Relaxed structures: R-3m RbTmO2(0001) on Pnma LaScO3(100)

10 cells of RbTmO2(0001) on 2 of LaScO3(100), with [1-100] along [001]; the film is strained by −3.8% and −5.0% in the plane and +2.3% along its normal. The learned potential PET-MAD placed the film on the substrate, for up to three pairs of terminations. DFT then relaxed up to 6 Å on each side of the interface, with the rest of the substrate held and the rest of the film rigid, and the same atoms of each slab alone.

The interface (28 La, 144 O, 30 Rb, 28 Sc and 30 Tm atoms), relaxed in r2SCAN+rVV10:
260
Lattice="5.6724 0 0 0 16.1657 0 0 0 56" pbc="T T F"
O 3.719 0.116 7.226
O 3.719 3.926 7.223
O 3.719 8.199 7.226
O 3.719 12.009 7.223
O 0.506 2.023 7.857
La 2.951 6.065 7.942
O 0.506 10.106 7.857
La 2.951 14.148 7.942
Sc 5.505 0.099 8.163
Sc 5.503 3.946 8.162
O 5.271 6.064 8.242
Sc 5.505 8.182 8.163
Sc 5.503 12.029 8.162
O 5.271 14.147 8.242
La 2.805 2.026 8.254
La 2.805 10.109 8.254
O 1.635 4.442 9.259
O 1.635 7.681 9.26
O 1.635 12.525 9.259
O 1.635 15.763 9.26
O 4.559 0.4 9.877
O 4.556 3.637 9.876
O 4.559 8.483 9.877
O 4.556 11.72 9.876
La 0.1 6.063 10.703
La 0.1 14.146 10.703
O 2.276 2.022 10.776
O 2.276 10.105 10.776
Sc 2.808 0.011 10.966
Sc 2.808 4.032 10.967
Sc 2.808 8.094 10.966
Sc 2.808 12.115 10.967
O 3.377 6.063 11.097
O 3.377 14.146 11.097
La 5.62 2.022 11.278
La 5.62 10.105 11.278
O 1.157 4.469 12.163
O 1.157 7.655 12.163
O 1.157 12.552 12.163
O 1.157 15.738 12.163
O 3.993 0.427 12.696
O 3.993 3.614 12.696
O 3.993 8.51 12.696
O 3.993 11.697 12.696
La 2.774 6.062 13.622
La 2.774 14.145 13.622
O 0.564 2.021 13.688
O 0.564 10.104 13.688
Sc 0 0 13.876
Sc 0 4.041 13.876
Sc 0 8.083 13.876
Sc 0 12.124 13.876
La 2.898 2.021 14.13
O 5.108 6.062 14.064
La 2.898 10.104 14.13
O 5.108 14.145 14.064
O 1.679 4.469 15.056
O 1.679 7.655 15.056
O 1.679 12.552 15.056
O 1.679 15.738 15.056
O 4.516 0.427 15.589
O 4.516 3.614 15.589
O 4.516 8.51 15.589
O 4.516 11.697 15.589
La 0.062 6.062 16.515
La 0.062 14.145 16.515
O 2.272 2.021 16.581
O 2.272 10.104 16.581
Sc 2.836 0 16.769
Sc 2.836 4.041 16.769
Sc 2.836 8.083 16.769
Sc 2.836 12.124 16.769
La 5.61 2.021 17.023
O 3.4 6.062 16.957
La 5.61 10.104 17.023
O 3.4 14.145 16.957
O 1.157 4.469 17.95
O 1.157 7.655 17.95
O 1.157 12.552 17.95
O 1.157 15.738 17.95
O 3.993 0.427 18.482
O 3.993 3.614 18.482
O 3.993 8.51 18.482
O 3.993 11.697 18.482
La 2.774 6.062 19.408
La 2.774 14.145 19.408
O 0.564 2.021 19.474
O 0.564 10.104 19.474
Sc 0 0 19.662
Sc 0 4.041 19.662
Sc 0 8.083 19.662
Sc 0 12.124 19.662
O 5.108 6.062 19.85
O 5.108 14.145 19.85
La 2.898 2.021 19.916
La 2.898 10.104 19.916
O 1.679 4.469 20.843
O 1.679 7.655 20.843
O 1.679 12.552 20.843
O 1.679 15.738 20.843
O 4.499 0.422 21.362
O 4.501 3.622 21.365
O 4.501 8.502 21.365
O 4.5 11.701 21.363
La 0.049 6.062 22.27
La 0.049 14.145 22.268
O 2.295 2.022 22.452
O 2.294 10.102 22.453
Sc 2.852 4.05 22.573
Sc 2.852 8.073 22.573
Sc 2.852 12.13 22.571
Sc 2.852 16.159 22.571
O 3.382 6.062 22.75
La 5.574 2.022 22.841
La 5.573 10.101 22.841
O 3.381 14.145 22.75
O 1.113 4.433 23.676
O 1.114 7.69 23.677
O 1.11 12.512 23.666
O 1.109 15.778 23.665
O 4.027 0.395 24.289
O 4.024 3.651 24.294
O 4.024 8.472 24.295
O 4.027 11.729 24.289
O 0.398 2.022 25.308
La 2.86 6.062 25.273
O 0.396 10.101 25.307
La 2.865 14.144 25.265
Sc 0.154 4.132 25.4
Sc 0.154 7.991 25.401
Sc 0.155 12.211 25.39
Sc 0.155 16.078 25.39
La 2.74 2.023 25.614
La 2.739 10.1 25.614
O 5.165 6.062 25.672
O 5.171 14.144 25.662
O 1.929 12.253 26.331
O 1.93 16.033 26.328
O 1.919 4.183 26.355
O 1.918 7.943 26.358
Rb 1.496 6.163 29.285
Rb 1.448 9.39 29.35
Rb 1.467 12.641 29.344
Rb 1.445 2.94 29.352
Rb 1.468 15.855 29.351
O 0.454 1.315 31.193
O 0.458 4.543 31.171
O 0.458 7.784 31.168
O 0.455 11.012 31.187
O 0.456 14.248 31.202
O 3.186 2.928 31.255
O 3.187 6.163 31.254
O 3.185 9.4 31.252
O 3.188 12.631 31.273
O 3.189 15.862 31.275
Tm 5.106 2.931 32.307
Tm 5.107 6.164 32.285
Tm 5.106 9.396 32.304
Tm 5.107 12.63 32.309
Tm 5.107 15.863 32.313
Tm 2.289 1.314 32.447
Tm 2.291 4.551 32.435
Tm 2.291 7.777 32.434
Tm 2.29 11.014 32.445
Tm 2.291 14.246 32.453
O 4.199 1.32 33.54
O 4.2 4.552 33.527
O 4.2 7.777 33.526
O 4.2 11.007 33.537
O 4.202 14.245 33.545
O 1.303 2.936 33.579
O 1.3 6.164 33.57
O 1.303 9.392 33.577
O 1.303 12.625 33.587
O 1.304 15.867 33.589
Rb 0.376 1.314 35.664
Rb 3.212 2.931 35.664
Rb 0.376 4.547 35.664
Rb 3.212 6.164 35.664
Rb 0.376 7.78 35.664
Rb 3.212 9.397 35.664
Rb 0.376 11.014 35.664
Rb 3.212 12.63 35.664
Rb 0.376 14.247 35.664
Rb 3.212 15.863 35.664
O 2.272 1.315 37.784
O 5.108 2.932 37.784
O 2.272 4.549 37.784
O 5.108 6.165 37.784
O 2.272 7.782 37.784
O 5.108 9.398 37.784
O 2.272 11.015 37.784
O 5.108 12.631 37.784
O 2.272 14.248 37.784
O 5.108 15.865 37.784
Tm 4.157 1.315 38.968
Tm 1.321 2.931 38.968
Tm 4.157 4.548 38.968
Tm 1.321 6.165 38.968
Tm 4.157 7.781 38.968
Tm 1.321 9.398 38.968
Tm 4.157 11.014 38.968
Tm 1.321 12.631 38.968
Tm 4.157 14.247 38.968
Tm 1.321 15.864 38.968
O 0.37 1.315 40.154
O 3.207 2.932 40.154
O 0.37 4.548 40.154
O 3.207 6.165 40.154
O 0.37 7.781 40.154
O 3.207 9.398 40.154
O 0.37 11.014 40.154
O 3.207 12.631 40.154
O 0.37 14.248 40.154
O 3.207 15.864 40.154
Rb 2.267 1.314 42.272
Rb 5.103 2.931 42.272
Rb 2.267 4.547 42.272
Rb 5.103 6.164 42.272
Rb 2.267 7.78 42.272
Rb 5.103 9.397 42.272
Rb 2.267 11.014 42.272
Rb 5.103 12.63 42.272
Rb 2.267 14.247 42.272
Rb 5.103 15.863 42.272
O 1.347 2.932 44.334
O 1.347 6.165 44.334
O 1.347 9.398 44.334
O 1.347 12.631 44.334
O 1.347 15.864 44.334
O 4.117 1.314 44.381
O 4.117 4.548 44.381
O 4.117 7.781 44.381
O 4.117 11.014 44.381
O 4.117 14.247 44.381
Tm 0.355 1.314 45.528
Tm 0.355 4.547 45.528
Tm 0.355 7.78 45.528
Tm 0.355 11.013 45.528
Tm 0.355 14.246 45.528
Tm 3.207 2.931 45.672
Tm 3.207 6.164 45.672
Tm 3.207 9.397 45.672
Tm 3.207 12.63 45.672
Tm 3.207 15.864 45.672
O 5.131 2.931 46.749
O 5.131 6.164 46.749
O 5.131 9.398 46.749
O 5.131 12.631 46.749
O 5.131 15.864 46.749
O 2.187 1.314 46.831
O 2.187 4.547 46.831
O 2.187 7.78 46.831
O 2.187 11.014 46.831
O 2.187 14.247 46.831
Rb 1.183 2.93 48.706
Rb 1.183 6.163 48.706
Rb 1.183 9.397 48.706
Rb 1.183 12.63 48.706
Rb 1.183 15.863 48.706

The strained slab of R-3m RbTmO2(0001) alone (60 O, 30 Rb and 30 Tm atoms), relaxed in r2SCAN+rVV10:
120
Lattice="5.6724 0 0 0 16.1657 0 0 0 33.6" pbc="T T F"
Rb 1.489 2.927 7.197
Rb 1.49 6.16 7.197
Rb 1.49 9.393 7.197
Rb 1.49 12.626 7.197
Rb 1.49 15.86 7.197
O 0.473 1.31 8.997
O 0.473 4.543 8.997
O 0.473 7.777 8.997
O 0.473 11.01 8.997
O 0.473 14.243 8.997
O 3.198 2.927 9.088
O 3.198 6.16 9.088
O 3.198 9.393 9.088
O 3.198 12.626 9.088
O 3.198 15.859 9.088
Tm 5.118 2.927 10.132
Tm 5.118 6.16 10.132
Tm 5.118 9.393 10.132
Tm 5.118 12.626 10.132
Tm 5.118 15.859 10.132
Tm 2.304 1.31 10.279
Tm 2.304 4.543 10.279
Tm 2.304 7.776 10.279
Tm 2.304 11.01 10.279
Tm 2.304 14.243 10.279
O 4.216 1.31 11.356
O 1.311 2.927 11.404
O 4.216 4.543 11.356
O 1.311 6.16 11.404
O 4.216 7.777 11.356
O 1.311 9.393 11.404
O 4.216 11.01 11.356
O 1.311 12.626 11.404
O 4.216 14.243 11.356
O 1.311 15.859 11.404
Rb 0.389 1.311 13.497
Rb 3.225 2.927 13.497
Rb 0.389 4.544 13.497
Rb 3.225 6.16 13.497
Rb 0.389 7.777 13.497
Rb 3.225 9.394 13.497
Rb 0.389 11.01 13.497
Rb 3.225 12.627 13.497
Rb 0.389 14.243 13.497
Rb 3.225 15.86 13.497
O 2.286 1.312 15.617
O 5.122 2.929 15.617
O 2.286 4.545 15.617
O 5.122 6.162 15.617
O 2.286 7.778 15.617
O 5.122 9.395 15.617
O 2.286 11.011 15.617
O 5.122 12.628 15.617
O 2.286 14.245 15.617
O 5.122 15.861 15.617
Tm 4.171 1.311 16.801
Tm 1.335 2.928 16.801
Tm 4.171 4.545 16.801
Tm 1.335 6.161 16.801
Tm 4.171 7.778 16.801
Tm 1.335 9.394 16.801
Tm 4.171 11.011 16.801
Tm 1.335 12.627 16.801
Tm 4.171 14.244 16.801
Tm 1.335 15.861 16.801
O 0.384 1.311 17.987
O 3.22 2.928 17.987
O 0.384 4.545 17.987
O 3.22 6.161 17.987
O 0.384 7.778 17.987
O 3.22 9.394 17.987
O 0.384 11.011 17.987
O 3.22 12.627 17.987
O 0.384 14.244 17.987
O 3.22 15.861 17.987
Rb 2.28 1.311 20.105
Rb 5.116 2.927 20.105
Rb 2.28 4.544 20.105
Rb 5.116 6.16 20.105
Rb 2.28 7.777 20.105
Rb 5.116 9.394 20.105
Rb 2.28 11.01 20.105
Rb 5.116 12.627 20.105
Rb 2.28 14.243 20.105
Rb 5.116 15.86 20.105
O 4.13 1.311 22.214
O 1.361 2.928 22.168
O 4.13 4.544 22.214
O 1.361 6.161 22.168
O 4.13 7.777 22.214
O 1.361 9.394 22.168
O 4.13 11.01 22.214
O 1.361 12.627 22.168
O 4.13 14.243 22.214
O 1.361 15.861 22.168
Tm 0.369 1.31 23.361
Tm 0.369 4.543 23.361
Tm 0.369 7.776 23.361
Tm 0.369 11.01 23.361
Tm 0.369 14.243 23.361
Tm 3.22 2.927 23.505
Tm 3.22 6.16 23.505
Tm 3.22 9.394 23.505
Tm 3.22 12.627 23.505
Tm 3.22 15.86 23.505
O 5.145 2.928 24.582
O 5.145 6.161 24.582
O 5.145 9.394 24.582
O 5.145 12.627 24.582
O 5.145 15.86 24.582
O 2.201 1.311 24.665
O 2.201 4.544 24.665
O 2.201 7.777 24.665
O 2.201 11.01 24.665
O 2.201 14.243 24.665
Rb 1.197 2.927 26.539
Rb 1.197 6.16 26.539
Rb 1.197 9.393 26.539
Rb 1.197 12.626 26.539
Rb 1.197 15.859 26.539
